Relaxed crystal structures

BaCaFe4O7 (Cc), relaxed in r2SCAN+U:
{"group": "Cc", "cell": {"a": 6.433, "b": 10.957, "c": 10.348, "beta": 91.28}, "sites": [["Ba", "4a", 0, 0.1693, 0], ["Ca", "4a", 0.0056, 0.1697, 0.624], ["Fe", "4a", 0.0089, 0.4933, 0.5615], ["Fe", "4a", 0.2656, 0.0868, 0.3144], ["Fe", "4a", 0.2804, 0.4255, 0.8165], ["Fe", "4a", 0.4738, 0.1828, 0.809], ["O", "4a", 0.002, 0.5, 0.2454], ["O", "4a", 0.0421, 0.0166, 0.7771], ["O", "4a", 0.2453, 0.2444, 0.2493], ["O", "4a", 0.269, 0.4592, 0.0025], ["O", "4a", 0.277, 0.2822, 0.7117], ["O", "4a", 0.3046, 0.1023, 0.495], ["O", "4a", 0.4302, 0.1578, 0.9912]]}

BaSrFe4O7 (Cc), relaxed in r2SCAN+U:
{"group": "Cc", "cell": {"a": 6.599, "b": 11.201, "c": 10.326, "beta": 91.14}, "sites": [["Ba", "4a", 0, 0.1698, 0], ["Sr", "4a", 0.0078, 0.1666, 0.6214], ["Fe", "4a", 0.0065, 0.4898, 0.5637], ["Fe", "4a", 0.2737, 0.0896, 0.3201], ["Fe", "4a", 0.2822, 0.4289, 0.8202], ["Fe", "4a", 0.4854, 0.1848, 0.8073], ["O", "4a", 0.0019, 0.5042, 0.2496], ["O", "4a", 0.0488, 0.0068, 0.7858], ["O", "4a", 0.2482, 0.249, 0.2663], ["O", "4a", 0.265, 0.476, 0.0031], ["O", "4a", 0.2827, 0.2827, 0.7241], ["O", "4a", 0.326, 0.1075, 0.4983], ["O", "4a", 0.4059, 0.1517, 0.9922]]}

RaCaFe4O7 (Cc), relaxed in r2SCAN+U:
{"group": "Cc", "cell": {"a": 6.468, "b": 11.023, "c": 10.406, "beta": 89.35}, "sites": [["Ra", "4a", 0, 0.1633, 0], ["Ca", "4a", 0.0027, 0.1633, 0.6288], ["Fe", "4a", 0.0011, 0.4907, 0.5648], ["Fe", "4a", 0.2613, 0.0894, 0.3201], ["Fe", "4a", 0.2665, 0.4109, 0.821], ["Fe", "4a", 0.495, 0.1791, 0.8079], ["O", "4a", -0.0015, 0.5053, 0.2488], ["O", "4a", 0.0306, -0.0056, 0.7625], ["O", "4a", 0.2704, 0.2548, 0.2792], ["O", "4a", 0.2543, 0.4486, 0.0039], ["O", "4a", 0.2718, 0.2614, 0.7275], ["O", "4a", 0.2811, 0.0842, 0.4998], ["O", "4a", 0.4509, 0.1635, 1.0006]]}

BaMgFe4O7 (Cc), relaxed in r2SCAN+U:
{"group": "Cc", "cell": {"a": 6.248, "b": 10.595, "c": 10.131, "beta": 89.35}, "sites": [["Ba", "4a", 0, 0.1631, 0], ["Mg", "4a", 0.0061, 0.1555, 0.6277], ["Fe", "4a", 0.0002, 0.4874, 0.5551], ["Fe", "4a", 0.2518, 0.0974, 0.3086], ["Fe", "4a", 0.2688, 0.3933, 0.8196], ["Fe", "4a", 0.505, 0.1672, 0.8104], ["O", "4a", 0.0038, 0.5134, 0.2437], ["O", "4a", 0.0219, -0.0167, 0.7298], ["O", "4a", 0.2864, 0.2694, 0.269], ["O", "4a", 0.2618, 0.4397, 0.0037], ["O", "4a", 0.2541, 0.2357, 0.7311], ["O", "4a", 0.2579, 0.0765, 0.4931], ["O", "4a", 0.4673, 0.1827, 1.0078]]}

SrCaFe4O7 (Cc), relaxed in r2SCAN+U:
{"group": "Cc", "cell": {"a": 6.394, "b": 10.749, "c": 10.267, "beta": 92.15}, "sites": [["Sr", "4a", 0, 0.1684, 0], ["Ca", "4a", -0.001, 0.1751, 0.6112], ["Fe", "4a", 0.0078, 0.4923, 0.5488], ["Fe", "4a", 0.2594, 0.0838, 0.3031], ["Fe", "4a", 0.2793, 0.4375, 0.8072], ["Fe", "4a", 0.4574, 0.1906, 0.7933], ["O", "4a", -0.0063, 0.495, 0.2334], ["O", "4a", 0.0432, 0.033, 0.7803], ["O", "4a", 0.2152, 0.2347, 0.2174], ["O", "4a", 0.277, 0.4717, -0.0052], ["O", "4a", 0.2657, 0.2972, 0.6933], ["O", "4a", 0.3215, 0.1173, 0.4807], ["O", "4a", 0.4007, 0.1552, 0.9743]]}

SrMgFe4O7 (Cc), relaxed in r2SCAN+U:
{"group": "Cc", "cell": {"a": 6.122, "b": 10.517, "c": 10.051, "beta": 88.03}, "sites": [["Sr", "4a", 0, 0.1683, 0], ["Mg", "4a", 0.0044, 0.1523, 0.6379], ["Fe", "4a", -0.009, 0.4932, 0.565], ["Fe", "4a", 0.2437, 0.1251, 0.3199], ["Fe", "4a", 0.2795, 0.4091, 0.8154], ["Fe", "4a", 0.4846, 0.1596, 0.8355], ["O", "4a", 0.0063, 0.5146, 0.255], ["O", "4a", 0.0242, -0.0355, 0.712], ["O", "4a", 0.2797, 0.3023, 0.2893], ["O", "4a", 0.2716, 0.4527, -0.0011], ["O", "4a", 0.2199, 0.2372, 0.778], ["O", "4a", 0.2838, 0.113, 0.5115], ["O", "4a", 0.4265, 0.1793, 1.0329]]}

BaMgFe4O7 (Cc), relaxed in HSE06:
{"group": "Cc", "cell": {"a": 6.084, "b": 10.638, "c": 10.234, "beta": 89.97}, "sites": [["Ba", "4a", 0, 0.164, 0], ["Mg", "4a", 0.0107, 0.1619, 0.6214], ["Fe", "4a", 0.0012, 0.5011, 0.5629], ["Fe", "4a", 0.2349, 0.0925, 0.31], ["Fe", "4a", 0.2932, 0.3936, 0.8156], ["Fe", "4a", 0.5151, 0.1805, 0.8132], ["O", "4a", 0.0077, 0.505, 0.2457], ["O", "4a", 0.0144, -0.0062, 0.7204], ["O", "4a", 0.2964, 0.2612, 0.2604], ["O", "4a", 0.2392, 0.4066, -0.0001], ["O", "4a", 0.2799, 0.2411, 0.7099], ["O", "4a", 0.2442, 0.07, 0.4912], ["O", "4a", 0.501, 0.1638, 0.9972]]}
